Relaxed structures from a DFT study of Rh on Pt's site in free-standing monolayer 1T-PtSe2

They can include metastable forms and reference structures, such as a clean host or a free molecule. Learned potentials proposed many of the starting structures, and made any amorphous part.

A slab (Pt24RhSe50, charge +2, net moment 1 μB), relaxed in r2SCAN+rVV10:
75
Lattice="18.4222 0 0 -9.2111 15.9541 0 0 0 19" pbc="T T F"
Se 16.59 1.178 8.034
Se 0.007 4.304 8.124
Se 14.715 4.313 8.115
Se 1.693 1.033 8.209
Se 5.473 1.038 8.197
Se 9.242 1.037 8.194
Se 12.997 1.044 8.186
Se 3.658 4.223 8.19
Se 7.349 4.207 8.2
Se 11.049 4.231 8.176
Se 5.523 7.424 8.178
Se 9.201 7.424 8.176
Se -1.844 7.48 8.166
Se 1.847 7.462 8.175
Se 12.881 7.463 8.171
Se 3.695 10.647 8.196
Se 7.367 10.624 8.201
Se 11.034 10.644 8.18
Se -3.698 10.654 8.16
Se 0.002 10.655 8.167
Se -5.599 13.839 8.152
Se -1.85 13.839 8.151
Se 1.888 13.827 8.172
Se 5.593 13.805 8.198
Se 9.112 13.822 8.18
Pt -1.848 3.244 9.413
Pt 3.57 0.002 9.498
Pt 7.357 0.002 9.498
Pt 11.127 0.002 9.5
Pt 14.906 0.002 9.501
Rh 18.157 0.003 9.498
Pt 1.78 3.178 9.495
Pt 5.492 3.162 9.533
Pt 9.215 3.168 9.518
Pt 12.928 3.194 9.473
Pt -3.687 6.412 9.486
Pt 0 6.408 9.489
Pt 3.675 6.367 9.501
Pt 7.362 6.353 9.505
Pt 11.051 6.37 9.497
Pt 5.524 9.547 9.515
Pt -5.536 9.592 9.498
Pt -1.849 9.606 9.494
Pt 1.839 9.588 9.504
Pt 9.211 9.55 9.511
Pt -3.72 12.797 9.464
Pt 0.004 12.79 9.481
Pt 3.716 12.764 9.529
Pt 10.991 12.78 9.504
Pt 7.363 12.714 9.589
Se -0.097 2.136 10.819
Se 3.613 2.12 10.845
Se 7.361 2.119 10.846
Se 11.099 2.131 10.828
Se 14.804 2.153 10.804
Se -1.844 5.335 10.8
Se 1.824 5.314 10.819
Se 5.513 5.303 10.838
Se 9.213 5.303 10.832
Se 12.906 5.312 10.805
Se -3.689 8.535 10.822
Se -0.011 8.535 10.823
Se 3.67 8.495 10.829
Se 7.367 8.478 10.834
Se 11.058 8.497 10.825
Se -5.553 11.736 10.808
Se 1.837 11.727 10.825
Se -1.863 11.752 10.798
Se -7.518 14.926 10.789
Se -3.739 14.921 10.799
Se 0.03 14.921 10.805
Se 3.785 14.914 10.816
Se 5.503 11.645 10.887
Se 9.218 11.654 10.876
Se 7.381 14.781 10.966

A slab (Pt24RhSe50, charge +1, net moment 2 μB), relaxed in r2SCAN+rVV10:
75
Lattice="18.4222 0 0 -9.2111 15.9541 0 0 0 19" pbc="T T F"
Se 16.534 1.091 8.101
Se 1.782 1.072 8.217
Se 5.515 1.059 8.221
Se 9.214 1.055 8.223
Se 12.897 1.06 8.192
Se 3.677 4.242 8.222
Se 7.367 4.247 8.221
Se 0.008 4.251 8.201
Se 11.051 4.256 8.211
Se 14.74 4.256 8.191
Se -1.834 7.442 8.213
Se 1.841 7.442 8.218
Se 5.53 7.444 8.213
Se 12.904 7.447 8.222
Se 9.216 7.451 8.221
Se -3.69 10.639 8.209
Se -0.003 10.638 8.211
Se 3.687 10.639 8.219
Se 7.376 10.648 8.223
Se 11.051 10.647 8.221
Se -5.561 13.846 8.199
Se -1.848 13.83 8.209
Se 1.85 13.822 8.214
Se 5.535 13.822 8.202
Se 9.174 13.873 8.217
Pt 3.634 0.017 9.528
Pt 14.761 0 9.506
Rh 18.281 0.079 9.505
Pt -1.831 3.172 9.505
Pt 5.522 3.184 9.548
Pt 9.214 3.187 9.541
Pt 12.905 3.186 9.515
Pt -3.672 6.368 9.537
Pt 0.007 6.376 9.546
Pt 3.687 6.377 9.539
Pt 7.372 6.38 9.539
Pt 11.058 6.381 9.541
Pt -5.529 9.58 9.543
Pt -1.846 9.576 9.536
Pt 1.841 9.573 9.537
Pt 5.532 9.573 9.54
Pt 9.214 9.579 9.548
Pt -3.708 12.777 9.519
Pt -0.005 12.766 9.536
Pt 3.693 12.761 9.547
Pt 11.014 12.797 9.528
Pt -1.85 15.952 9.543
Pt 1.861 15.951 9.537
Pt 1.825 3.185 9.558
Pt 7.366 12.779 9.56
Se 14.758 2.117 10.845
Se -5.551 11.721 10.848
Se -1.863 11.712 10.85
Se -7.457 14.94 10.822
Se -3.716 14.901 10.847
Se -0.007 2.138 10.896
Se 3.671 2.127 10.875
Se 7.37 2.126 10.869
Se 11.071 2.128 10.857
Se -1.829 5.297 10.861
Se 1.85 5.325 10.877
Se 5.529 5.318 10.866
Se 9.215 5.316 10.864
Se 12.904 5.303 10.856
Se -3.684 8.503 10.861
Se -0.004 8.512 10.862
Se 3.686 8.508 10.86
Se 7.37 8.507 10.866
Se 11.055 8.508 10.869
Se 1.838 11.702 10.862
Se 5.524 11.689 10.879
Se 9.205 11.709 10.876
Se 0.005 14.894 10.86
Se 3.71 14.891 10.862
Se 7.356 14.889 10.899

A slab (Pt24RhSe50, charge +1), relaxed in r2SCAN+rVV10:
75
Lattice="18.4222 0 0 -9.2111 15.9541 0 0 0 19" pbc="T T F"
Se 16.609 1.175 8.052
Se 0.004 4.301 8.134
Se 14.716 4.309 8.123
Se 1.732 1.036 8.207
Se 5.492 1.043 8.194
Se 9.245 1.04 8.194
Se 12.996 1.046 8.187
Se 3.664 4.232 8.185
Se 7.36 4.218 8.194
Se 11.059 4.234 8.178
Se 5.518 7.422 8.185
Se 9.2 7.424 8.182
Se -1.851 7.483 8.169
Se 1.841 7.462 8.18
Se 12.878 7.465 8.173
Se 3.695 10.644 8.197
Se 7.358 10.62 8.204
Se 11.025 10.643 8.188
Se -3.702 10.655 8.172
Se 0.002 10.656 8.176
Se -5.585 13.831 8.172
Se -1.847 13.833 8.171
Se 1.887 13.828 8.176
Se 5.594 13.813 8.192
Se 9.125 13.822 8.183
Pt -1.85 3.24 9.427
Pt 3.599 -0.001 9.499
Pt 7.365 0 9.502
Pt 11.126 0 9.501
Pt 14.902 0.001 9.501
Rh 18.205 0 9.496
Pt 1.787 3.178 9.487
Pt 5.5 3.169 9.516
Pt 9.221 3.171 9.512
Pt 12.93 3.189 9.481
Pt -3.693 6.412 9.487
Pt -0.01 6.407 9.49
Pt 3.667 6.364 9.505
Pt 7.36 6.351 9.508
Pt 11.052 6.368 9.498
Pt 5.519 9.543 9.519
Pt 9.202 9.546 9.515
Pt -1.851 9.603 9.499
Pt 1.842 9.586 9.507
Pt 12.878 9.589 9.501
Pt -3.71 12.784 9.488
Pt 0.011 12.783 9.492
Pt 3.721 12.765 9.522
Pt 11.001 12.773 9.513
Pt 7.366 12.718 9.575
Se -0.091 2.129 10.813
Se 3.624 2.121 10.829
Se 7.363 2.12 10.833
Se 11.097 2.125 10.827
Se 14.803 2.143 10.811
Se -1.854 5.335 10.8
Se 1.813 5.307 10.815
Se 5.508 5.297 10.834
Se 9.212 5.297 10.829
Se 12.905 5.31 10.807
Se -3.692 8.532 10.822
Se -0.01 8.53 10.823
Se 3.668 8.489 10.833
Se 7.361 8.471 10.837
Se 11.052 8.492 10.825
Se -5.547 11.722 10.819
Se -1.85 11.737 10.812
Se 1.85 11.722 10.826
Se -7.481 14.916 10.791
Se -3.72 14.912 10.808
Se 0.034 14.914 10.809
Se 3.786 14.909 10.814
Se 5.508 11.648 10.879
Se 9.217 11.654 10.868
Se 7.4 14.784 10.948

A slab (Pt24RhSe50, net moment 1 μB), relaxed in r2SCAN+rVV10:
75
Lattice="18.4222 0 0 -9.2111 15.9541 0 0 0 19" pbc="T T F"
Se 16.592 1.12 8.117
Se 1.793 1.043 8.197
Se 5.519 1.056 8.186
Se 9.23 1.056 8.19
Se 12.938 1.064 8.184
Se 3.68 4.242 8.181
Se 7.367 4.238 8.192
Se 11.053 4.248 8.185
Se -0.002 4.268 8.161
Se 14.72 4.285 8.155
Se 1.843 7.449 8.175
Se 5.526 7.433 8.183
Se 9.206 7.434 8.187
Se -1.849 7.46 8.172
Se 12.884 7.454 8.18
Se -3.694 10.644 8.174
Se 0.002 10.645 8.171
Se 3.694 10.641 8.185
Se 7.365 10.626 8.191
Se 11.04 10.635 8.183
Se -5.554 13.829 8.177
Se -1.842 13.832 8.174
Se 1.867 13.831 8.177
Se 5.561 13.828 8.19
Se 9.172 13.826 8.182
Pt 3.646 -0.001 9.5
Pt 7.37 -0.001 9.505
Pt 11.092 0 9.506
Pt 14.806 0.004 9.506
Pt -1.851 3.212 9.468
Pt 1.815 3.177 9.493
Pt 5.514 3.179 9.513
Pt 9.216 3.182 9.514
Pt 12.91 3.193 9.498
Pt -3.689 6.398 9.498
Pt -0.005 6.389 9.493
Pt 3.676 6.371 9.503
Pt 7.364 6.368 9.511
Pt 11.052 6.377 9.508
Pt -1.845 9.586 9.496
Pt 1.844 9.577 9.498
Pt 5.524 9.559 9.511
Pt 9.207 9.562 9.512
Pt 12.888 9.582 9.504
Pt 7.37 12.745 9.538
Pt -3.695 12.773 9.493
Pt 0.008 12.772 9.494
Pt 3.705 12.765 9.513
Pt 11.029 12.77 9.506
Rh 9.109 15.95 9.486
Se -0.047 2.116 10.807
Se 3.653 2.121 10.824
Se 7.366 2.121 10.835
Se 11.074 2.125 10.834
Se 14.765 2.134 10.82
Se -1.847 5.33 10.816
Se 1.827 5.313 10.819
Se 5.514 5.309 10.833
Se 9.211 5.309 10.836
Se 12.901 5.317 10.824
Se -3.684 8.524 10.826
Se -0.003 8.518 10.818
Se 3.674 8.5 10.828
Se 7.363 8.494 10.835
Se 11.054 8.505 10.831
Se -5.531 11.712 10.824
Se -1.842 11.716 10.815
Se 1.846 11.706 10.822
Se 9.215 11.683 10.843
Se -7.425 14.908 10.798
Se -3.695 14.897 10.819
Se 0.019 14.897 10.82
Se 3.728 14.893 10.829
Se 5.516 11.673 10.854
Se 7.386 14.84 10.883

A slab (Pt24RhSe50, charge +1), relaxed in HSE06:
75
Lattice="18.4601 0 0 -9.23 15.9869 0 0 0 19" pbc="T T F"
Se 16.645 1.176 8.068
Se 0.001 4.312 8.148
Se 14.745 4.319 8.141
Se 1.727 1.043 8.221
Se 5.497 1.042 8.213
Se 9.265 1.04 8.214
Se 13.028 1.051 8.203
Se 3.668 4.242 8.197
Se 7.374 4.225 8.208
Se 11.083 4.243 8.195
Se 5.53 7.44 8.198
Se 9.218 7.441 8.199
Se -1.857 7.501 8.187
Se 1.843 7.48 8.194
Se 12.904 7.482 8.192
Se 7.374 10.646 8.227
Se -3.713 10.678 8.195
Se 0 10.68 8.196
Se 3.702 10.668 8.215
Se 11.047 10.664 8.21
Se 5.607 13.845 8.216
Se -5.603 13.859 8.196
Se -1.854 13.861 8.193
Se 1.892 13.856 8.198
Se 9.143 13.855 8.209
Pt -1.853 3.245 9.421
Pt 3.598 0 9.498
Pt 7.376 0 9.499
Pt 11.151 0 9.5
Pt 14.927 0.001 9.501
Rh 18.251 -0.001 9.497
Pt 1.79 3.189 9.479
Pt 5.508 3.175 9.508
Pt 9.239 3.177 9.506
Pt 12.957 3.198 9.477
Pt -3.701 6.425 9.483
Pt -0.011 6.422 9.483
Pt 3.673 6.379 9.495
Pt 7.373 6.364 9.5
Pt 11.073 6.382 9.494
Pt -1.856 9.623 9.497
Pt 1.844 9.606 9.503
Pt 5.53 9.563 9.515
Pt 9.219 9.565 9.514
Pt 12.904 9.607 9.502
Pt -3.721 12.811 9.489
Pt 0.01 12.81 9.491
Pt 3.728 12.79 9.522
Pt 11.021 12.795 9.517
Pt 7.381 12.744 9.579
Se -0.09 2.132 10.786
Se 3.626 2.127 10.8
Se 7.375 2.126 10.805
Se 11.12 2.131 10.801
Se 14.835 2.144 10.785
Se -1.857 5.343 10.772
Se 1.816 5.321 10.786
Se 5.517 5.308 10.802
Se 9.229 5.308 10.801
Se 12.93 5.321 10.782
Se -3.7 8.548 10.799
Se -0.011 8.546 10.797
Se 3.674 8.505 10.805
Se 7.373 8.486 10.81
Se 11.073 8.507 10.803
Se -5.561 11.745 10.8
Se 1.854 11.744 10.802
Se -1.855 11.762 10.789
Se -7.505 14.942 10.775
Se -3.734 14.945 10.784
Se 0.035 14.947 10.784
Se 3.797 14.936 10.797
Se 5.518 11.669 10.858
Se 9.234 11.674 10.85
Se 7.416 14.814 10.932

A slab (Pt24RhSe50, charge +1, net moment 2 μB), relaxed in HSE06:
75
Lattice="18.4601 0 0 -9.23 15.9869 0 0 0 19" pbc="T T F"
Se 1.822 1.072 8.202
Se 5.522 1.074 8.209
Se 9.214 1.067 8.207
Se 12.905 1.067 8.192
Se 16.596 1.053 8.168
Se -0.002 4.244 8.207
Se 3.683 4.266 8.215
Se 7.372 4.268 8.21
Se 11.067 4.265 8.203
Se 14.766 4.252 8.196
Se -1.845 7.452 8.205
Se 1.842 7.461 8.213
Se 5.533 7.47 8.212
Se 9.226 7.465 8.207
Se 12.923 7.457 8.205
Se -3.699 10.661 8.203
Se -0.006 10.659 8.207
Se 3.689 10.665 8.21
Se 7.385 10.667 8.2
Se 11.072 10.663 8.197
Se -5.559 13.874 8.198
Se -1.86 13.86 8.207
Se 1.838 13.856 8.208
Se 5.536 13.862 8.193
Se 9.221 13.876 8.174
Pt 3.66 0.008 9.515
Pt 7.366 0.002 9.514
Pt 11.066 0.002 9.508
Pt 14.765 0.001 9.497
Rh 18.427 0.006 9.491
Pt 1.834 3.184 9.526
Pt 5.525 3.199 9.519
Pt 9.22 3.199 9.508
Pt 12.919 3.193 9.5
Pt 16.619 3.167 9.503
Pt -0.001 6.384 9.514
Pt 3.687 6.399 9.519
Pt 7.379 6.401 9.512
Pt 11.073 6.395 9.507
Pt 14.771 6.381 9.507
Pt -1.853 9.59 9.508
Pt 1.841 9.596 9.514
Pt 5.54 9.607 9.513
Pt 9.228 9.603 9.506
Pt 12.915 9.595 9.506
Pt -3.712 12.796 9.506
Pt -0.011 12.791 9.512
Pt 3.689 12.798 9.513
Pt 7.383 12.815 9.501
Pt 11.052 12.813 9.496
Se -0.002 2.112 10.832
Se 3.679 2.127 10.83
Se 7.375 2.133 10.818
Se 11.071 2.134 10.808
Se 14.77 2.121 10.809
Se -1.843 5.313 10.815
Se 1.844 5.332 10.827
Se 5.534 5.334 10.821
Se 9.226 5.331 10.813
Se 12.921 5.322 10.809
Se -3.697 8.519 10.809
Se -0.007 8.524 10.813
Se 3.691 8.537 10.819
Se 7.384 8.536 10.815
Se 11.071 8.53 10.81
Se -5.557 11.73 10.808
Se -1.862 11.723 10.81
Se 1.837 11.728 10.816
Se 5.533 11.738 10.82
Se 9.218 11.744 10.809
Se -7.422 14.931 10.813
Se -3.71 14.92 10.818
Se -0.013 14.922 10.815
Se 3.681 14.925 10.817
Se 7.368 14.936 10.821

A slab (Pt24RhSe50, net moment 1 μB), relaxed in HSE06:
75
Lattice="18.4601 0 0 -9.23 15.9869 0 0 0 19" pbc="T T F"
Se 1.823 1.087 8.206
Se 5.517 1.069 8.215
Se 9.226 1.061 8.21
Se 12.934 1.06 8.193
Se 16.63 1.069 8.165
Se 0.01 4.276 8.183
Se 3.704 4.277 8.198
Se 7.387 4.254 8.214
Se 11.079 4.255 8.212
Se 14.767 4.267 8.185
Se -1.853 7.469 8.195
Se 1.848 7.47 8.199
Se 5.544 7.454 8.206
Se 9.232 7.452 8.215
Se 12.914 7.463 8.208
Se 7.38 10.638 8.21
Se -3.713 10.669 8.207
Se -0.009 10.665 8.197
Se 3.691 10.654 8.204
Se 11.059 10.662 8.22
Se 5.55 13.84 8.196
Se -5.584 13.872 8.226
Se -1.868 13.862 8.206
Se 1.846 13.855 8.198
Se 9.203 13.859 8.215
Pt 3.648 0.012 9.526
Pt 7.368 0.001 9.513
Pt -1.824 3.187 9.47
Pt 1.846 3.212 9.495
Pt 5.53 3.198 9.514
Pt 9.233 3.189 9.516
Pt 12.94 3.187 9.499
Pt -3.69 6.392 9.498
Pt -0.001 6.401 9.493
Pt 3.69 6.401 9.507
Pt 7.385 6.386 9.514
Pt 11.08 6.386 9.515
Pt -1.857 9.6 9.5
Pt 1.838 9.598 9.504
Pt 5.531 9.582 9.512
Pt 9.223 9.583 9.521
Pt 12.911 9.596 9.516
Pt -3.717 12.8 9.513
Pt -0.009 12.796 9.499
Pt 3.694 12.786 9.502
Pt 7.376 12.77 9.518
Pt 11.044 12.799 9.536
Pt 1.859 15.984 9.501
Pt 5.577 15.973 9.483
Rh 9.222 15.982 9.496
Se 0.012 2.117 10.786
Se 3.673 2.143 10.816
Se 7.379 2.129 10.818
Se 11.094 2.123 10.808
Se 14.807 2.113 10.784
Se -1.838 5.321 10.791
Se 1.841 5.343 10.805
Se 5.532 5.329 10.814
Se 9.233 5.319 10.819
Se 12.936 5.316 10.806
Se -3.693 8.524 10.807
Se -0.01 8.532 10.801
Se 3.678 8.529 10.813
Se 7.375 8.515 10.818
Se 11.076 8.517 10.82
Se -5.547 11.723 10.825
Se -1.856 11.732 10.802
Se 1.837 11.73 10.803
Se 5.519 11.707 10.82
Se 9.214 11.71 10.83
Se -7.413 14.922 10.835
Se -3.71 14.927 10.819
Se 0.001 14.924 10.805
Se 3.711 14.917 10.8
Se 7.404 14.895 10.805

A slab (Pt24RhSe50, charge +2, net moment 1 μB), relaxed in HSE06:
75
Lattice="18.4601 0 0 -9.23 15.9869 0 0 0 19" pbc="T T F"
Se 9.172 13.797 8.149
Se 16.632 1.034 8.179
Se 1.843 1.068 8.239
Se 5.529 1.076 8.226
Se 9.234 1.057 8.216
Se 12.934 1.057 8.201
Se 0.024 4.281 8.173
Se 3.718 4.299 8.198
Se 7.4 4.257 8.198
Se 11.096 4.254 8.204
Se 14.781 4.27 8.19
Se 9.243 7.442 8.189
Se -1.847 7.481 8.203
Se 1.851 7.485 8.207
Se 5.543 7.457 8.203
Se 12.928 7.478 8.212
Se 7.365 10.609 8.177
Se -3.711 10.689 8.222
Se -0.012 10.67 8.222
Se 3.68 10.653 8.221
Se 11.057 10.665 8.196
Se 5.523 13.824 8.187
Se -5.575 13.884 8.225
Se -1.868 13.865 8.232
Se 1.84 13.85 8.222
Rh 9.246 15.879 9.412
Pt 3.674 0.025 9.548
Pt 7.378 0.014 9.532
Pt 11.087 0.002 9.52
Pt -1.818 3.174 9.458
Pt 1.87 3.229 9.489
Pt 5.549 3.221 9.514
Pt 9.244 3.196 9.511
Pt 12.945 3.192 9.504
Pt -3.688 6.4 9.507
Pt 0 6.408 9.497
Pt 3.696 6.421 9.518
Pt 7.392 6.391 9.501
Pt 11.086 6.39 9.507
Pt -1.865 9.608 9.521
Pt 1.829 9.604 9.533
Pt 5.526 9.582 9.518
Pt 9.219 9.574 9.491
Pt 12.901 9.615 9.519
Pt 7.36 12.735 9.484
Pt -3.721 12.816 9.541
Pt -0.016 12.801 9.532
Pt 3.683 12.786 9.529
Pt 11.034 12.798 9.512
Pt 5.564 15.963 9.485
Se 0.029 2.069 10.709
Se 11.095 2.139 10.819
Se 14.808 2.113 10.786
Se 3.697 2.174 10.826
Se 7.389 2.155 10.826
Se -1.84 5.309 10.789
Se 1.843 5.349 10.807
Se 9.237 5.331 10.811
Se 12.932 5.324 10.813
Se 5.543 5.351 10.821
Se -3.713 8.535 10.819
Se -0.025 8.529 10.825
Se 3.674 8.54 10.84
Se 7.381 8.521 10.811
Se 11.062 8.526 10.813
Se -5.568 11.746 10.837
Se -1.871 11.739 10.834
Se 1.827 11.738 10.841
Se 5.52 11.713 10.834
Se 9.207 11.7 10.812
Se -7.394 14.92 10.834
Se 0 14.941 10.831
Se 3.711 14.927 10.822
Se 7.422 14.87 10.765
Se -3.701 14.946 10.851

A slab (Pt24RhSe50, charge -1), relaxed in r2SCAN+rVV10:
75
Lattice="18.4222 0 0 -9.2111 15.9541 0 0 0 19" pbc="T T F"
Se 1.833 1.058 8.19
Se 5.533 1.07 8.177
Se 9.211 1.071 8.178
Se 12.89 1.07 8.176
Se 16.589 1.059 8.189
Se 0 4.245 8.18
Se 3.694 4.256 8.176
Se 7.372 4.256 8.189
Se 11.05 4.256 8.188
Se 14.73 4.256 8.176
Se -1.846 7.44 8.168
Se 1.847 7.44 8.169
Se 5.534 7.441 8.178
Se 9.211 7.442 8.189
Se 12.889 7.441 8.178
Se -3.691 10.635 8.168
Se 0 10.636 8.161
Se 3.691 10.635 8.168
Se 7.372 10.628 8.176
Se 11.051 10.628 8.176
Se -5.534 13.832 8.18
Se -1.844 13.833 8.169
Se 1.844 13.833 8.168
Se 5.535 13.832 8.179
Se 9.211 13.839 8.189
Rh 0 0.001 9.501
Pt 3.679 0 9.502
Pt 7.369 0 9.501
Pt 11.054 0 9.5
Pt 14.744 0 9.5
Pt -1.839 3.187 9.501
Pt 1.84 3.186 9.501
Pt 5.524 3.189 9.508
Pt 9.211 3.19 9.512
Pt 12.899 3.189 9.507
Pt -3.684 6.381 9.5
Pt 0 6.378 9.493
Pt 3.684 6.381 9.5
Pt 7.369 6.382 9.512
Pt 11.054 6.382 9.512
Pt -5.527 9.573 9.5
Pt -1.842 9.572 9.488
Pt 1.843 9.572 9.488
Pt 5.527 9.573 9.5
Pt 9.211 9.576 9.508
Pt -7.372 12.769 9.501
Pt -3.687 12.765 9.493
Pt 0 12.763 9.488
Pt 3.687 12.765 9.492
Pt 7.372 12.768 9.5
Se 0 2.118 10.813
Se 3.677 2.123 10.822
Se 7.367 2.121 10.832
Se 11.056 2.121 10.831
Se 14.745 2.122 10.821
Se -1.839 5.327 10.825
Se 1.839 5.327 10.825
Se 5.521 5.319 10.832
Se 9.211 5.318 10.839
Se 12.902 5.319 10.831
Se -3.677 8.513 10.822
Se 0 8.512 10.811
Se 3.678 8.513 10.822
Se 7.365 8.514 10.831
Se 11.058 8.514 10.832
Se -5.518 11.698 10.824
Se -1.839 11.698 10.812
Se 1.84 11.698 10.811
Se 5.518 11.698 10.823
Se 9.211 11.709 10.821
Se -7.379 14.896 10.813
Se -3.678 14.883 10.825
Se 0.001 14.882 10.822
Se 3.679 14.883 10.824
Se 7.379 14.896 10.812

A slab (Pt24RhSe50, charge -1), relaxed in HSE06:
75
Lattice="18.4601 0 0 -9.23 15.9869 0 0 0 19" pbc="T T F"
Se 1.839 1.062 8.209
Se 5.545 1.073 8.198
Se 9.23 1.075 8.201
Se 12.916 1.073 8.199
Se 16.621 1.062 8.209
Se 0 4.254 8.201
Se 3.702 4.265 8.197
Se 7.388 4.265 8.213
Se 11.073 4.265 8.213
Se 14.758 4.265 8.198
Se -1.851 7.456 8.188
Se 1.851 7.456 8.188
Se 5.546 7.456 8.201
Se 9.23 7.457 8.213
Se 12.914 7.456 8.2
Se 7.387 10.649 8.198
Se 11.073 10.649 8.198
Se -3.699 10.657 8.189
Se 0 10.658 8.18
Se 3.699 10.657 8.189
Se -5.546 13.86 8.201
Se -1.848 13.862 8.189
Se 1.848 13.862 8.189
Se 5.547 13.86 8.202
Se 9.23 13.864 8.21
Rh 0 0 9.5
Pt 3.686 0 9.5
Pt 7.384 0 9.5
Pt 11.077 0 9.501
Pt 14.774 0 9.501
Pt -1.843 3.193 9.5
Pt 1.843 3.193 9.499
Pt 5.535 3.196 9.508
Pt 9.23 3.197 9.514
Pt 12.925 3.196 9.509
Pt -3.692 6.394 9.5
Pt 0 6.392 9.49
Pt 3.692 6.394 9.499
Pt 7.384 6.395 9.514
Pt 11.076 6.395 9.514
Pt -5.538 9.593 9.5
Pt -1.846 9.592 9.485
Pt 1.846 9.592 9.486
Pt 5.538 9.593 9.5
Pt 9.23 9.595 9.509
Pt -7.387 12.795 9.5
Pt -3.695 12.791 9.491
Pt 0 12.79 9.486
Pt 3.695 12.791 9.492
Pt 7.387 12.794 9.501
Se 0 2.124 10.79
Se 3.684 2.127 10.798
Se 7.382 2.125 10.811
Se 11.078 2.125 10.811
Se 14.777 2.127 10.799
Se -1.842 5.339 10.801
Se 1.843 5.339 10.801
Se 5.531 5.331 10.811
Se 9.23 5.329 10.82
Se 12.929 5.331 10.811
Se -3.684 8.531 10.799
Se 0 8.53 10.787
Se 3.684 8.531 10.799
Se 7.379 8.531 10.811
Se 11.081 8.532 10.811
Se -5.528 11.722 10.802
Se -1.843 11.722 10.787
Se 1.843 11.722 10.788
Se 5.529 11.722 10.802
Se 9.23 11.733 10.799
Se -7.392 14.926 10.79
Se -3.686 14.914 10.802
Se 0 14.912 10.8
Se 3.686 14.914 10.803
Se 7.392 14.925 10.791

A slab (Pt24RhSe50, charge -2, net moment 1 μB), relaxed in r2SCAN+rVV10:
75
Lattice="18.4222 0 0 -9.2111 15.9541 0 0 0 19" pbc="T T F"
Se -3.674 10.646 8.147
Se -1.846 13.815 8.148
Se 1.831 1.059 8.188
Se 5.53 1.075 8.175
Se 9.213 1.065 8.172
Se 12.893 1.076 8.176
Se 16.591 1.058 8.189
Se 0.002 4.24 8.177
Se 3.696 4.254 8.183
Se 7.372 4.255 8.206
Se 11.05 4.256 8.204
Se 14.727 4.252 8.177
Se -1.842 7.439 8.155
Se 1.841 7.439 8.154
Se 5.532 7.443 8.19
Se 9.213 7.443 8.206
Se 12.893 7.442 8.177
Se -0.007 10.641 8.152
Se 3.685 10.643 8.152
Se 7.375 10.626 8.185
Se 11.045 10.627 8.178
Se -5.538 13.833 8.173
Se 1.847 13.828 8.155
Se 5.54 13.832 8.177
Se 9.21 13.837 8.189
Rh 0 0 9.503
Pt 3.679 0 9.498
Pt 7.37 0.005 9.496
Pt 11.053 0.003 9.497
Pt 14.744 0 9.5
Pt -1.839 3.186 9.501
Pt 1.84 3.186 9.504
Pt 5.526 3.186 9.516
Pt 9.211 3.178 9.522
Pt 12.899 3.188 9.515
Pt -3.685 6.381 9.499
Pt 0.002 6.378 9.485
Pt 3.681 6.385 9.505
Pt 7.365 6.384 9.523
Pt 11.063 6.388 9.522
Pt -5.527 9.571 9.499
Pt -1.85 9.569 9.477
Pt 1.855 9.565 9.479
Pt 5.522 9.575 9.506
Pt 9.215 9.576 9.518
Pt -7.371 12.768 9.5
Pt -3.688 12.764 9.482
Pt 0 12.77 9.477
Pt 3.69 12.763 9.485
Pt 7.373 12.768 9.505
Se -0.001 2.116 10.815
Se 3.675 2.118 10.825
Se 11.06 2.124 10.845
Se 14.749 2.12 10.825
Se -1.835 5.328 10.821
Se 1.833 5.327 10.826
Se 5.529 5.312 10.847
Se 9.209 5.323 10.848
Se 12.903 5.315 10.845
Se -3.679 8.51 10.817
Se 0.001 8.512 10.795
Se 3.685 8.508 10.832
Se 7.379 8.508 10.849
Se -5.514 11.701 10.819
Se -1.84 11.698 10.794
Se 1.84 11.697 10.795
Se 5.515 11.703 10.827
Se 9.214 11.712 10.828
Se -7.376 14.895 10.814
Se -3.678 14.879 10.816
Se 0.001 14.885 10.813
Se 3.679 14.88 10.82
Se 7.378 14.898 10.815
Se 7.365 2.136 10.851
Se 11.041 8.506 10.853

A slab (Pt24RhSe50, charge +1, net moment 2 μB), relaxed in rev-vdW-DF2:
75
Lattice="18.5935 0 0 -9.2967 16.1024 0 0 0 19" pbc="T T F"
Se 16.693 1.098 8.11
Se 1.792 1.08 8.215
Se 5.566 1.071 8.214
Se 9.297 1.067 8.215
Se 13.012 1.073 8.183
Se 0.006 4.293 8.196
Se 3.713 4.282 8.216
Se 7.433 4.287 8.216
Se 11.149 4.298 8.204
Se 14.873 4.299 8.182
Se -1.853 7.511 8.205
Se 1.859 7.511 8.209
Se 5.581 7.513 8.205
Se 9.3 7.521 8.215
Se 13.021 7.517 8.215
Se -3.727 10.738 8.198
Se -0.005 10.738 8.2
Se 3.722 10.738 8.21
Se 7.445 10.745 8.217
Se 11.152 10.746 8.214
Se -5.616 13.976 8.19
Se -1.866 13.961 8.198
Se 1.867 13.951 8.206
Se 5.584 13.95 8.198
Se 9.257 14.008 8.215
Pt 3.667 0.017 9.522
Pt 7.429 -0.002 9.536
Pt 14.891 0 9.503
Rh 18.459 0.075 9.507
Pt -1.852 3.207 9.501
Pt 5.572 3.213 9.546
Pt 9.297 3.217 9.537
Pt 13.022 3.217 9.509
Pt -3.708 6.429 9.531
Pt 0.007 6.438 9.54
Pt 3.72 6.437 9.533
Pt 7.439 6.44 9.534
Pt 11.159 6.442 9.537
Pt -5.58 9.669 9.537
Pt -1.865 9.666 9.527
Pt 1.856 9.663 9.528
Pt 5.582 9.662 9.534
Pt 9.3 9.67 9.546
Pt -3.745 12.897 9.508
Pt -0.007 12.885 9.527
Pt 3.725 12.878 9.541
Pt 11.116 12.916 9.523
Pt 1.876 16.099 9.531
Pt 1.841 3.216 9.553
Pt 7.432 12.898 9.555
Se 14.892 2.138 10.84
Se -5.601 11.83 10.841
Se -1.883 11.823 10.842
Se -3.749 15.038 10.841
Se -7.526 15.079 10.817
Se 3.703 2.146 10.871
Se 7.438 2.145 10.866
Se 11.172 2.147 10.853
Se -0.011 2.154 10.887
Se -1.848 5.354 10.858
Se 1.866 5.377 10.873
Se 5.578 5.368 10.863
Se 9.299 5.366 10.862
Se 13.023 5.354 10.852
Se -3.719 8.584 10.856
Se -0.006 8.595 10.856
Se 3.717 8.589 10.854
Se 7.437 8.587 10.864
Se 11.158 8.588 10.866
Se 1.85 11.811 10.856
Se 5.572 11.798 10.875
Se 9.29 11.821 10.872
Se 0.003 15.031 10.856
Se 3.737 15.027 10.859
Se 7.426 15.033 10.89
